Relaxed surfaces of AlAsSnO6 (P312)

Miller indices refer to the conventional cell with roughly a = 4.8 Å, c = 4.4 Å. A slab's termination, or an adsorbate's site, needn't be the most stable one. Unless it was free, the lattice is the bulk crystal's, which may come from another functional.

A (10-11) slab (4 Al, 4 As, 24 O and 4 Sn atoms), relaxed in r2SCAN with the first 16 atoms held:
36
Lattice="4.814 0 0 2.407 6.0684 0 0 0 25.6279" pbc="T T F"
O 4.118 1.093 10.444
Al 2.407 5.454 10.783
O 3.289 3.82 11.045
Sn 2.407 1.942 11.288
O 1.578 0.044 11.553
As 4.814 4.499 11.793
O 5.51 2.833 12.089
O 6.339 5.284 12.429
O 3.236 1.784 13.199
O 4.118 4.297 13.473
Al 4.814 2.59 13.813
O 0.882 0.956 14.075
Sn 2.407 5.146 14.318
O 1.578 3.248 14.583
As 2.407 1.635 14.823
O 5.51 6.037 15.119
O 0.875 1.38 7.186
O 6.364 3.979 7.365
Al 2.226 2.392 7.85
O 3.226 0.651 7.971
Sn 4.88 4.794 8.328
O 3.897 2.933 8.375
As 4.785 1.26 8.652
O 3.098 5.641 9.049
O 1.46 2.101 9.487
O 5.651 4.643 10.217
O 3.932 2.434 15.451
O 3.331 4.969 16.183
O 1.728 1.467 16.538
Al 4.875 5.864 16.971
Sn 4.77 2.271 17.274
O 5.787 4.171 17.396
O 4.025 0.407 17.71
As 2.632 4.759 17.78
O 3.214 3.156 18.237
O 3.863 5.684 18.523

A (11-20) slab (5 Al, 5 As, 30 O and 5 Sn atoms), relaxed in r2SCAN:
45
Lattice="4.4096 0 0 0 8.338 0 0 0 25.6711" pbc="T T F"
O 0.712 4.124 7.091
O 1.249 6.881 7.116
O 1.042 1.557 7.175
As 0.17 2.804 8.043
Al 0.263 5.649 7.953
Sn 2.056 0.016 8.092
O 3.423 1.476 8.747
O 3.374 4.117 8.691
O 3.502 6.883 8.818
O 1.024 2.697 9.592
O 1.05 5.648 9.62
O 1.007 8.319 9.818
Al 4.373 1.378 10.432
Sn 2.256 4.164 10.424
As 4.404 6.928 10.419
O 3.372 8.287 11.099
O 3.394 2.678 11.312
O 3.407 5.665 11.255
O 0.994 1.479 12.01
O 0.997 6.86 11.957
O 1.006 4.125 12.135
As 0 2.766 12.836
Al 0 5.546 12.836
Sn 2.205 8.324 12.836
O 3.404 4.125 13.536
O 3.415 1.479 13.661
O 3.412 6.86 13.714
O 1.016 2.678 14.36
O 1.003 5.665 14.416
O 1.038 8.287 14.572
Al 0.037 1.378 15.239
Sn 2.153 4.164 15.248
As 0.006 6.928 15.252
O 3.402 8.319 15.853
O 3.385 2.697 16.079
O 3.36 5.648 16.051
O 0.986 1.476 16.924
O 0.908 6.883 16.853
O 1.035 4.117 16.98
Sn 2.354 0.016 17.579
As 4.24 2.804 17.628
Al 4.147 5.649 17.718
O 3.368 1.557 18.496
O 3.697 4.124 18.58
O 3.161 6.881 18.555

A (11-22) slab (7 Al, 7 As, 42 O and 7 Sn atoms), relaxed in r2SCAN:
63
Lattice="6.5283 0 0 0 8.338 0 0 0 26.4603" pbc="T T F"
O 1.018 0.073 7.178
O 3.137 6.926 7.939
O 3.027 1.536 8.03
Al 1.4 7.015 8.341
As 1.342 1.243 8.385
Sn 4.409 8.329 8.414
O 5.902 1.458 8.536
O 5.976 6.837 8.575
O 5.576 4.211 8.737
O 1.241 2.751 9.379
O 1.295 5.52 9.42
O 1.417 0.011 9.666
Al 5.886 2.809 9.822
As 5.894 5.507 9.811
Sn 2.666 4.169 10.074
O 4.082 5.655 10.24
O 4.055 2.673 10.293
O 4.014 0.037 10.43
O 5.98 1.493 11.247
O 6.136 4.194 11.153
O 6.031 6.805 11.191
As 4.186 1.397 11.601
Al 4.198 6.932 11.582
Sn 0.868 8.325 11.632
O 2.361 1.47 11.886
O 2.325 6.832 11.919
O 2.213 4.194 12.042
O 4.376 0.023 12.81
O 4.251 2.665 12.902
O 4.209 5.638 12.927
Al 2.407 2.757 13.23
Sn 5.671 4.173 13.23
As 2.407 5.584 13.23
O 0.606 5.638 13.533
O 0.563 2.665 13.558
O 0.438 0.023 13.65
O 2.602 4.194 14.418
O 2.489 6.832 14.541
O 2.453 1.47 14.575
Sn 3.946 8.325 14.828
As 0.628 1.397 14.859
Al 0.616 6.932 14.878
O 5.362 1.493 15.213
O 5.207 4.194 15.307
O 5.311 6.805 15.269
O 0.8 0.037 16.031
O 0.759 2.673 16.168
O 0.732 5.655 16.221
Sn 2.148 4.169 16.386
Al 5.456 2.809 16.639
As 5.449 5.507 16.65
O 3.397 0.011 16.794
O 3.519 5.52 17.04
O 3.573 2.751 17.081
O 5.766 4.211 17.723
O 5.441 1.458 17.924
O 5.367 6.837 17.886
Sn 0.406 8.329 18.047
As 3.472 1.243 18.075
Al 3.415 7.015 18.12
O 1.787 1.536 18.431
O 1.677 6.926 18.521
O 3.797 0.073 19.283

A (10-12) slab (6 Al, 6 As, 36 O and 6 Sn atoms), relaxed in r2SCAN with the first 20 atoms held:
54
Lattice="4.814 0 0 0 9.4322 0 0 0 25.8056" pbc="T T F"
O 1.711 4.62 10.87
O 0.696 9.426 11.038
As 0 1.666 11.293
O 3.985 3.271 11.583
O 3.236 8.076 11.752
Sn 0 5.154 11.942
O 1.525 2.205 12.147
O 0.882 7.01 12.315
Al 0 8.641 12.592
O 4.118 0.935 12.819
O 3.103 5.74 12.987
As 2.407 7.413 13.242
O 1.578 9.017 13.532
O 0.829 4.39 13.701
Sn 2.407 1.468 13.891
O 3.932 7.952 14.096
O 3.289 3.325 14.264
Al 2.407 4.956 14.541
O 1.711 6.682 14.768
O 0.696 2.055 14.936
O 0.353 7.766 6.889
O 4.404 1.3 7.218
As 0.218 9.206 7.733
O 3.272 5.849 7.811
Sn 4.755 3.116 8.241
O 0.897 4.919 8.244
O 1.727 0.206 8.34
Al 4.766 6.6 8.451
O 2.979 3.568 9.026
O 4.105 8.38 8.981
As 2.442 5.382 9.263
O 1.542 6.963 9.454
O 0.848 2.306 9.823
O 3.963 5.85 10.15
Sn 2.405 8.816 10.066
O 3.324 1.28 10.32
Al 2.409 2.906 10.693
As 4.801 3.721 15.174
O 3.96 5.301 15.479
O 3.202 0.762 15.654
Sn 0.018 7.238 15.873
O 1.505 4.282 16.002
O 0.916 9.109 16.351
Al 4.769 1.242 16.575
O 4.187 3.051 16.769
O 3.126 7.693 16.857
As 2.435 9.363 17.369
O 0.637 6.396 17.517
O 1.482 1.714 17.65
Sn 2.402 3.479 17.612
O 3.825 0.682 18.028
Al 2.201 6.738 18.147
O 2.721 5.087 18.628
O 1.909 8.426 18.777

A (2-1-12) slab (21 Al, 21 As, 126 O and 21 Sn atoms), relaxed in r2SCAN:
189
Lattice="8.338 0 0 0 19.5849 0 0 0 24.5799" pbc="T T F"
O 0.3 0.445 6.677
O 0.02 6.349 6.937
O 8.216 12.433 6.855
O 0.264 10.081 6.983
O 5.947 0.06 7.132
O 5.778 13.243 7.121
O 8.152 17.533 7.079
O 5.856 6.602 7.185
O 2.31 13.138 7.189
O 2.689 0.187 7.265
O 0.007 4.073 7.263
O 2.487 6.788 7.312
Sn 0.107 14.743 7.315
Al 1.412 11.48 7.45
Al 1.343 18.563 7.377
O 2.719 4.02 7.527
O 5.762 3.967 7.525
Al 1.515 5.275 7.525
As 6.862 5.274 7.54
O 2.879 10.533 7.498
O 5.787 10.488 7.459
As 6.703 11.886 7.49
O 5.524 16.969 7.5
O 2.497 17.19 7.466
Sn 0.089 2.092 7.637
Sn 0.157 8.271 7.595
As 6.667 18.189 7.577
O 4.027 14.817 8.57
O 4.195 1.773 8.687
O 4.188 8.283 8.709
O 1.462 14.893 8.832
O 6.896 14.954 8.793
Sn 3.945 16.88 8.83
Al 5.582 0.589 8.942
O 6.889 1.904 8.886
O 1.608 1.976 8.896
Sn 4.14 3.841 8.895
O 6.92 8.38 8.878
Sn 4.186 10.346 8.945
As 2.705 13.55 8.888
Al 5.48 13.731 8.892
As 2.833 0.592 8.98
As 2.828 7.103 9.01
Al 5.573 7.1 8.967
O 1.585 8.442 8.956
O 6.959 5.735 9.236
O 1.369 12.222 9.195
O 6.856 12.299 9.19
O 4.125 12.451 9.155
O 6.895 18.791 9.215
O 1.371 18.989 9.179
O 4.162 18.964 9.216
O 1.424 5.822 9.283
O 4.174 5.905 9.256
O 8.316 3.537 10.347
O 8.309 16.608 10.284
O 5.671 10.145 10.438
O 8.304 10.052 10.351
O 5.627 16.682 10.381
O 5.654 3.632 10.475
O 2.733 3.692 10.545
O 2.744 10.19 10.528
O 2.674 16.742 10.464
Al 1.385 15.379 10.608
As 6.919 15.427 10.559
Al 1.431 2.357 10.69
As 6.931 2.363 10.678
Al 1.427 8.869 10.715
As 6.95 8.855 10.658
Sn 8.325 12.134 10.677
O 2.696 14.03 10.706
O 5.631 14.123 10.732
Sn 0.028 18.665 10.681
O 2.746 1.008 10.775
O 5.682 1.043 10.805
Sn 0.024 5.607 10.761
O 2.756 7.522 10.821
O 5.684 7.561 10.829
O 8.316 1.172 10.915
O 8.279 14.216 10.886
O 8.325 7.683 10.956
O 4.151 5.32 12.046
O 4.168 11.839 11.963
O 4.153 18.371 11.952
O 1.509 11.929 12.071
O 6.863 11.97 12.123
O 1.515 18.465 12.074
O 6.876 18.496 12.107
O 1.511 5.411 12.153
O 6.874 5.433 12.192
Sn 4.177 13.902 12.211
As 2.812 17.162 12.244
Al 5.552 17.164 12.214
Sn 4.199 0.851 12.271
As 2.812 4.125 12.298
Al 5.552 4.123 12.329
Sn 4.177 7.385 12.332
As 2.815 10.644 12.271
Al 5.558 10.644 12.271
O 6.876 2.791 12.436
O 6.863 9.317 12.42
O 1.511 15.876 12.39
O 6.874 15.854 12.351
O 1.515 2.823 12.469
O 1.509 9.358 12.472
O 4.151 15.967 12.497
O 4.153 2.916 12.591
O 4.168 9.448 12.58
O 8.316 0.531 13.627
O 8.325 13.604 13.587
O 5.682 0.659 13.738
O 8.279 7.071 13.657
O 5.684 13.726 13.714
O 2.756 13.765 13.722
O 2.746 0.694 13.767
O 5.631 7.164 13.811
O 2.696 7.257 13.837
Al 1.427 12.418 13.828
Sn 0.024 15.68 13.782
Sn 0.028 2.622 13.862
Al 1.385 5.908 13.935
Sn 8.325 9.153 13.865
As 6.95 12.432 13.884
Al 1.431 18.931 13.853
As 6.931 18.924 13.865
As 6.919 5.861 13.984
O 2.744 11.097 14.015
O 2.733 17.595 13.997
O 2.674 4.546 14.078
O 5.671 11.142 14.105
O 5.654 17.655 14.068
O 5.627 4.605 14.162
O 8.304 11.236 14.192
O 8.316 17.75 14.196
O 8.309 4.679 14.259
O 4.162 2.323 15.327
O 6.895 2.496 15.328
O 1.369 9.065 15.348
O 4.174 15.382 15.286
O 1.424 15.465 15.26
O 6.959 15.552 15.307
O 1.371 2.298 15.364
O 4.125 8.836 15.387
O 6.856 8.988 15.353
As 2.828 14.184 15.533
As 2.833 1.11 15.563
Al 5.582 1.113 15.601
Sn 4.186 10.941 15.598
O 1.585 12.845 15.587
Al 5.573 14.187 15.576
Sn 4.14 17.446 15.648
O 1.608 19.311 15.647
Sn 3.945 4.407 15.713
O 1.462 6.394 15.711
Al 5.48 7.556 15.651
As 2.705 7.737 15.655
O 6.92 12.907 15.665
O 6.889 19.383 15.657
O 6.896 6.333 15.75
O 4.188 13.004 15.834
O 4.195 19.514 15.855
O 4.027 6.47 15.973
Sn 0.157 13.016 16.948
Sn 0.089 19.195 16.906
As 6.667 3.098 16.966
O 5.524 4.318 17.043
O 2.879 10.754 17.045
Al 1.515 16.012 17.017
As 6.862 16.013 17.003
O 2.719 17.267 17.016
O 5.762 17.32 17.018
O 2.497 4.097 17.077
As 6.703 9.401 17.053
Al 1.412 9.807 17.093
O 5.787 10.799 17.083
Al 1.343 2.724 17.166
Sn 0.107 6.544 17.228
O 2.487 14.499 17.231
O 2.689 1.515 17.278
O 0.007 17.214 17.28
O 5.947 1.643 17.411
O 5.778 8.044 17.422
O 2.31 8.149 17.354
O 5.856 14.685 17.358
O 8.152 3.754 17.464
O 0.264 11.206 17.56
O 0.02 14.938 17.606
O 8.216 8.854 17.688
O 0.3 1.257 17.866

A (2-1-12) slab (21 Al, 21 As, 126 O and 21 Sn atoms), relaxed in r2SCAN:
189
Lattice="8.338 0 0 0 19.5849 0 0 0 24.5799" pbc="T T F"
O 0.304 0.449 6.669
O 8.22 12.409 6.848
O 0.023 6.343 6.942
O 0.303 10.052 6.951
O 5.947 0.074 7.135
O 5.782 13.254 7.122
O 8.149 17.546 7.082
O 5.86 6.601 7.191
O 2.357 13.09 7.182
O 2.69 0.195 7.265
O 0.007 4.068 7.27
O 2.496 6.775 7.319
Sn 0.052 14.813 7.283
Al 1.415 11.472 7.438
Al 1.345 18.57 7.374
O 2.724 4.02 7.533
O 5.76 3.967 7.531
Al 1.512 5.27 7.535
As 6.864 5.271 7.547
O 2.886 10.516 7.497
O 5.801 10.494 7.466
As 6.709 11.9 7.489
O 5.524 16.979 7.493
O 2.494 17.195 7.468
Sn 0.083 2.086 7.64
Sn 0.156 8.262 7.597
As 6.663 18.202 7.576
O 4.021 14.815 8.564
O 4.194 1.778 8.692
O 4.19 8.281 8.714
O 1.448 14.875 8.802
O 6.876 14.967 8.799
Sn 3.946 16.877 8.825
Al 5.579 0.594 8.947
O 6.886 1.908 8.891
O 1.607 1.985 8.895
Sn 4.145 3.842 8.909
O 6.922 8.379 8.881
Sn 4.198 10.347 8.95
As 2.698 13.54 8.87
Al 5.475 13.732 8.896
As 2.832 0.596 8.979
As 2.832 7.1 9.017
Al 5.576 7.099 8.974
O 1.588 8.435 8.956
O 6.962 5.733 9.242
O 1.372 12.209 9.187
O 6.856 12.308 9.191
O 4.128 12.447 9.16
O 6.891 18.796 9.216
O 1.366 18.997 9.175
O 4.159 18.967 9.213
O 1.426 5.819 9.29
O 4.178 5.903 9.264
O 8.307 10.049 10.349
O 8.306 16.609 10.273
O 8.314 3.538 10.354
O 5.676 10.144 10.441
O 5.622 16.687 10.379
O 5.653 3.633 10.482
O 2.748 10.187 10.528
O 2.669 16.742 10.453
O 2.731 3.695 10.552
Al 1.382 15.375 10.585
As 6.913 15.429 10.555
Al 1.43 2.359 10.693
As 6.931 2.363 10.684
Al 1.429 8.869 10.716
As 6.954 8.853 10.664
Sn 8.329 12.136 10.67
O 2.688 14.028 10.693
O 5.625 14.125 10.735
Sn 0.026 18.664 10.678
O 2.743 1.01 10.775
O 5.679 1.045 10.808
Sn 0.026 5.607 10.771
O 2.756 7.519 10.826
O 5.686 7.561 10.833
O 8.315 1.172 10.916
O 8.276 14.218 10.879
O 8.328 7.681 10.959
O 4.148 18.372 11.948
O 4.17 11.838 11.962
O 4.146 5.32 12.053
O 1.511 11.929 12.069
O 6.867 11.97 12.119
O 1.513 18.465 12.07
O 6.873 18.498 12.102
O 1.508 5.412 12.167
O 6.872 5.429 12.197
Sn 4.171 13.901 12.202
As 2.807 17.159 12.235
Al 5.548 17.165 12.208
Sn 4.195 0.851 12.271
As 2.807 4.128 12.307
Al 5.548 4.122 12.335
Sn 4.171 7.386 12.341
As 2.816 10.644 12.271
Al 5.562 10.644 12.271
O 6.872 15.858 12.346
O 6.873 2.789 12.441
O 6.867 9.317 12.423
O 1.508 15.875 12.376
O 1.513 2.822 12.473
O 1.511 9.358 12.474
O 4.146 15.967 12.49
O 4.148 2.915 12.595
O 4.17 9.449 12.581
O 8.315 0.53 13.627
O 8.328 13.606 13.583
O 5.679 0.657 13.735
O 8.276 7.069 13.664
O 5.686 13.726 13.71
O 2.756 13.768 13.717
O 2.743 0.692 13.768
O 5.625 7.162 13.808
O 2.688 7.259 13.85
Al 1.429 12.418 13.827
Sn 0.026 15.68 13.771
Al 1.43 18.928 13.85
Sn 0.026 2.623 13.865
Sn 8.329 9.151 13.872
As 6.954 12.434 13.879
As 6.931 18.924 13.859
Al 1.382 5.912 13.958
As 6.913 5.858 13.988
O 2.748 11.1 14.015
O 2.731 17.592 13.991
O 2.669 4.545 14.09
O 5.676 11.143 14.102
O 5.653 17.654 14.061
O 5.622 4.6 14.164
O 8.307 11.238 14.193
O 8.314 17.749 14.188
O 8.306 4.678 14.27
O 4.159 2.32 15.33
O 6.891 2.491 15.327
O 4.178 15.384 15.279
O 1.426 15.469 15.253
O 6.962 15.554 15.301
O 1.366 2.29 15.368
O 4.128 8.84 15.383
O 6.856 8.979 15.351
O 1.372 9.078 15.355
As 2.832 14.187 15.525
As 2.832 1.106 15.563
Al 5.579 1.108 15.596
Al 5.475 7.555 15.647
Sn 4.198 10.94 15.593
O 1.588 12.852 15.586
Al 5.576 14.188 15.569
Sn 4.145 17.445 15.634
O 1.607 19.303 15.647
Sn 3.946 4.41 15.718
O 6.876 6.32 15.744
O 1.448 6.412 15.741
As 2.698 7.747 15.672
O 6.922 12.908 15.662
O 6.886 19.379 15.651
O 4.19 13.006 15.829
O 4.194 19.509 15.851
O 4.021 6.472 15.979
Sn 0.156 13.025 16.946
Sn 0.083 19.201 16.903
As 6.663 3.085 16.967
O 2.886 10.771 17.046
Al 1.512 16.017 17.008
As 6.864 16.016 16.996
O 2.724 17.267 17.01
O 5.76 17.32 17.012
O 2.494 4.092 17.075
O 5.524 4.308 17.05
As 6.709 9.388 17.053
Al 1.415 9.815 17.104
O 5.801 10.793 17.077
Al 1.345 2.717 17.169
O 2.496 14.512 17.224
O 2.69 1.507 17.278
Sn 0.052 6.474 17.26
O 0.007 17.219 17.273
O 5.947 1.628 17.408
O 5.782 8.033 17.421
O 2.357 8.198 17.361
O 5.86 14.686 17.352
O 8.149 3.741 17.461
O 0.303 11.235 17.592
O 0.023 14.945 17.601
O 8.22 8.878 17.695
O 0.304 1.253 17.873
